Relaxed structures from a DFT study of the 180° domain wall on (11-20) in wurtzite MgTe

They can include metastable forms and reference structures, such as a clean host or a free molecule. Learned potentials proposed many of the starting structures, and made any amorphous part.

The unit cell (MgTe), relaxed in r2SCAN+rVV10:
{"group": "P6_3mc", "cell": {"a": 4.694, "c": 7.239}, "sites": [["Mg", "2b", "1/3", "2/3", 0.0563], ["Te", "2b", "1/3", "2/3", 0.4437]]}

The unit cell (MgTe), relaxed in LDA:
{"group": "P6_3mc", "cell": {"a": 4.645, "c": 7.128}, "sites": [["Mg", "2b", "1/3", "2/3", 0.0555], ["Te", "2b", "1/3", "2/3", 0.4445]]}

The unit cell (MgTe), relaxed in HSE06:
{"group": "P6_3mc", "cell": {"a": 4.715, "c": 7.257}, "sites": [["Mg", "2b", "1/3", "2/3", 0.0564], ["Te", "2b", "1/3", "2/3", 0.4436]]}

The unit cell (MgTe), relaxed in r2SCAN:
{"group": "P6_3mc", "cell": {"a": 4.714, "c": 7.273}, "sites": [["Mg", "2b", "1/3", "2/3", 0.0566], ["Te", "2b", "1/3", "2/3", 0.4434]]}

The unit cell (MgTe), relaxed in PBEsol:
{"group": "P6_3mc", "cell": {"a": 4.698, "c": 7.198}, "sites": [["Mg", "2b", "1/3", "2/3", 0.0554], ["Te", "2b", "1/3", "2/3", 0.4446]]}
